Relaxed crystal structures

Li2NiMn(PO4)2 (P21/m), relaxed in r2SCAN+U:
{"group": "P2_1/m", "cell": {"a": 4.706, "b": 5.978, "c": 10.249, "beta": 89.97}, "sites": [["Li", "2a", 0, 0, 0], ["Li", "2d", 0.5, 0, 0.5], ["Ni", "2e", 0.022, 0.25, 0.7201], ["Mn", "2e", 0.4783, 0.25, 0.2238], ["P", "2e", 0.5924, 0.25, 0.9018], ["P", "2e", 0.9177, 0.25, 0.4132], ["O", "2e", 0.2407, 0.25, 0.4103], ["O", "2e", 0.2684, 0.25, 0.8949], ["O", "2e", 0.7066, 0.25, 0.0426], ["O", "2e", 0.7911, 0.25, 0.5523], ["O", "4f", 0.2158, 0.5442, 0.658], ["O", "4f", 0.2663, 0.5465, 0.1673]]}

Cs2NiMnO4 (P2), relaxed in r2SCAN+U:
{"group": "P2", "cell": {"a": 6.051, "b": 7.886, "c": 6.098, "beta": 90.55}, "sites": [["Cs", "1a", 0, 0, 0], ["Cs", "1b", 0, 0.2362, 0.5], ["Cs", "1c", 0.5, 0.7259, 0], ["Cs", "1d", 0.5, 0.4681, 0.5], ["Ni", "1a", 0, 0.4773, 0], ["Ni", "1c", 0.5, 0.2349, 0], ["Mn", "1b", 0, 0.7238, 0.5], ["Mn", "1d", 0.5, 0.9852, 0.5], ["O", "2e", 0.0769, 0.5989, 0.7203], ["O", "2e", 0.2291, 0.8484, 0.4318], ["O", "2e", 0.2592, 0.3641, 0.0851], ["O", "2e", 0.4225, 0.1023, 0.7583]]}

CsNiO2 (Fd-3m), relaxed in r2SCAN+U:
{"group": "Fd-3m", "origin": 2, "cell": {"a": 8.371}, "sites": [["Ni", "8a", 0.125, 0.125, 0.125], ["Cs", "8b", 0.375, 0.375, 0.375], ["O", "16c", 0, 0, 0]]}

Cs2NiFeO4 (P21/c), relaxed in r2SCAN+U:
{"group": "P2_1/c", "cell": {"a": 10.228, "b": 5.886, "c": 11.884, "beta": 125.78}, "sites": [["Ni", "4e", 0.1226, 0.7612, 0.8089], ["Fe", "4e", 0.3748, 0.7456, 0.1847], ["Cs", "4e", 0.6295, 0.7488, 0.0555], ["Cs", "4e", 0.8825, 0.7501, 0.9303], ["O", "4e", 0.0211, 0.0314, 0.7931], ["O", "4e", 0.2507, 0.6903, -0.0047], ["O", "4e", 0.2498, 0.8068, 0.7486], ["O", "4e", 0.453, 0.0427, 0.2275]]}

Cs2NiFeO4 (R-3), relaxed in r2SCAN+U:
{"group": "R-3", "cell": {"a": 5.868, "c": 29.249}, "sites": [["Ni", "6c", 0, 0, 0.0624], ["Fe", "6c", 0, 0, 0.4365], ["Cs", "6c", 0, 0, 0.186], ["Cs", "6c", 0, 0, 0.3123], ["O", "3a", 0, 0, 0], ["O", "3b", 0, 0, 0.5], ["O", "18f", 0.2416, 0.331, 0.0834]]}

Cs2NiFeO4 (P-1), relaxed in r2SCAN+U:
{"group": "P-1", "cell": {"a": 10.25, "b": 5.886, "c": 11.86, "alpha": 89.98, "beta": 125.75, "gamma": 90}, "sites": [["Ni", "2i", 0.1257, 0.7599, 0.8137], ["Fe", "2i", 0.8747, 0.2601, 0.69], ["Ni", "2i", 0.3758, 0.7425, 0.1837], ["Fe", "2i", 0.6219, 0.2433, 0.3104], ["Cs", "2i", 0.6276, 0.7487, 0.0594], ["Cs", "2i", 0.3776, 0.2491, 0.4493], ["Cs", "2i", 0.8765, 0.75, 0.9278], ["Cs", "2i", 0.1192, 0.25, 0.566], ["O", "2i", 0.0206, 0.0289, 0.7918], ["O", "2i", 0.9793, 0.5315, 0.7116], ["O", "2i", 0.2509, 0.6762, 0.9977], ["O", "2i", 0.7476, 0.1896, 0.5012], ["O", "2i", 0.2506, 0.8044, 0.751], ["O", "2i", 0.7415, 0.3029, 0.7458], ["O", "2i", 0.4535, 0.0362, 0.2232], ["O", "2i", 0.5468, 0.5405, 0.2722]]}

Fr2NiFeO4 (R-3), relaxed in r2SCAN+U:
{"group": "R-3", "cell": {"a": 5.966, "c": 29.455}, "sites": [["Ni", "6c", 0, 0, 0.0622], ["Fe", "6c", 0, 0, 0.4367], ["Fr", "6c", 0, 0, 0.1865], ["Fr", "6c", 0, 0, 0.3117], ["O", "3a", 0, 0, 0], ["O", "3b", 0, 0, 0.5], ["O", "18f", 0.2175, 0.3313, 0.0834]]}

Fr3NiFe2O6 (P-3), relaxed in r2SCAN+U:
{"group": "P-3", "cell": {"a": 6.001, "c": 14.773}, "sites": [["Fe", "2c", 0, 0, 0.126], ["Ni", "2d", "1/3", "2/3", 0.2068], ["Fe", "2d", "1/3", "2/3", 0.4566], ["Fr", "2c", 0, 0, 0.375], ["Fr", "2d", "1/3", "2/3", 0.7105], ["Fr", "2d", "1/3", "2/3", 0.9606], ["O", "1a", 0, 0, 0], ["O", "2d", "1/3", "2/3", 0.331], ["O", "3f", 0.5, 0, 0.5], ["O", "6g", 0.2176, 0.3344, 0.1661]]}

Fr2NiFeO4 (P21/m), relaxed in r2SCAN+U:
{"group": "P2_1/m", "cell": {"a": 10.274, "b": 6.054, "c": 10.278, "beta": 107.74}, "sites": [["Fr", "2e", 0.0274, 0.25, 0.4082], ["Fr", "2e", 0.4078, 0.25, 0.5322], ["Fr", "2e", 0.5361, 0.25, 0.9115], ["Fr", "2e", 0.9115, 0.25, 0.0321], ["Ni", "2e", 0.2998, 0.25, 0.1734], ["Ni", "2e", 0.6691, 0.25, 0.2981], ["Fe", "2e", 0.1759, 0.25, 0.8002], ["Fe", "2e", 0.7987, 0.25, 0.6721], ["O", "2e", 0.2078, 0.25, 0.9884], ["O", "2e", 0.486, 0.25, 0.2039], ["O", "2e", 0.7072, 0.25, 0.4862], ["O", "2e", 0.9887, 0.25, 0.7087], ["O", "4f", 0.2494, 0.001, 0.25], ["O", "4f", 0.2518, 0.5014, 0.7502]]}

Fr2NiFeO4 (P21/m), relaxed in r2SCAN+U:
{"group": "P2_1/m", "cell": {"a": 6.062, "b": 6.059, "c": 8.299, "beta": 89.96}, "sites": [["Ni", "2e", 0.9716, 0.25, 0.1245], ["Fe", "2e", 0.4722, 0.25, 0.3713], ["Fr", "2e", 0.943, 0.25, 0.6261], ["Fr", "2e", 0.4392, 0.25, 0.8814], ["O", "2a", 0, 0, 0], ["O", "2d", 0.5, 0, 0.5], ["O", "2e", 0.1943, 0.25, 0.2769], ["O", "2e", 0.6961, 0.25, 0.2177]]}

Cs2NiFeO4 (P-1), relaxed in r2SCAN+U:
{"group": "P-1", "cell": {"a": 10.173, "b": 5.979, "c": 11.905, "alpha": 89.84, "beta": 125.91, "gamma": 90.12}, "sites": [["Ni", "2i", 0.1248, 0.7657, 0.7965], ["Fe", "2i", 0.8727, 0.2662, 0.7033], ["Ni", "2i", 0.3711, 0.7495, 0.1657], ["Fe", "2i", 0.6238, 0.25, 0.3256], ["Cs", "2i", 0.6243, 0.7489, 0.0378], ["Cs", "2i", 0.3821, 0.2481, 0.4739], ["Cs", "2i", 0.8756, 0.7561, 0.9087], ["Cs", "2i", 0.1195, 0.2552, 0.5874], ["O", "2i", 0.0192, 0.0323, 0.7713], ["O", "2i", 0.9771, 0.5348, 0.7262], ["O", "2i", 0.2881, 0.7297, 0.9816], ["O", "2i", 0.7113, 0.2354, 0.5136], ["O", "2i", 0.2116, 0.7775, 0.6973], ["O", "2i", 0.7853, 0.2768, 0.8027], ["O", "2i", 0.4743, 0.0201, 0.2378], ["O", "2i", 0.5228, 0.5239, 0.2552]]}

Cs2NiFeO4 (P-1), relaxed in HSE06:
{"group": "P-1", "cell": {"a": 10.153, "b": 5.994, "c": 11.943, "alpha": 89.91, "beta": 126.08, "gamma": 90.05}, "sites": [["Ni", "2i", 0.1266, 0.7616, 0.7972], ["Fe", "2i", 0.8736, 0.2618, 0.7054], ["Ni", "2i", 0.3716, 0.7496, 0.1658], ["Fe", "2i", 0.6254, 0.2496, 0.3279], ["Cs", "2i", 0.6234, 0.7488, 0.0326], ["Cs", "2i", 0.3811, 0.2486, 0.4758], ["Cs", "2i", 0.8754, 0.7548, 0.9057], ["Cs", "2i", 0.1197, 0.2541, 0.5919], ["O", "2i", 0.0155, 0.0235, 0.7667], ["O", "2i", 0.9848, 0.5258, 0.7362], ["O", "2i", 0.292, 0.7375, 0.9827], ["O", "2i", 0.7127, 0.2404, 0.5153], ["O", "2i", 0.2099, 0.7681, 0.6959], ["O", "2i", 0.7874, 0.2676, 0.8056], ["O", "2i", 0.4831, 0.0123, 0.2423], ["O", "2i", 0.5147, 0.5157, 0.2539]]}

Cs2NiCoO4 (P-1), relaxed in r2SCAN+U:
{"group": "P-1", "cell": {"a": 10.201, "b": 5.827, "c": 11.776, "alpha": 90.52, "beta": 125.28, "gamma": 89.95}, "sites": [["Ni", "2i", 0.1251, 0.7642, 0.8113], ["Co", "2i", 0.8723, 0.2636, 0.6925], ["Ni", "2i", 0.3763, 0.7456, 0.1851], ["Co", "2i", 0.6237, 0.2489, 0.3137], ["Cs", "2i", 0.6265, 0.745, 0.0483], ["Cs", "2i", 0.3764, 0.2453, 0.4561], ["Cs", "2i", 0.8757, 0.7502, 0.9212], ["Cs", "2i", 0.1209, 0.2505, 0.5771], ["O", "2i", 0.0222, 0.0443, 0.784], ["O", "2i", 0.9765, 0.5411, 0.7062], ["O", "2i", 0.2316, 0.7009, 0.998], ["O", "2i", 0.7502, 0.198, 0.4992], ["O", "2i", 0.2679, 0.8069, 0.7669], ["O", "2i", 0.7302, 0.3233, 0.7329], ["O", "2i", 0.4539, 0.0387, 0.24], ["O", "2i", 0.542, 0.5389, 0.2545]]}
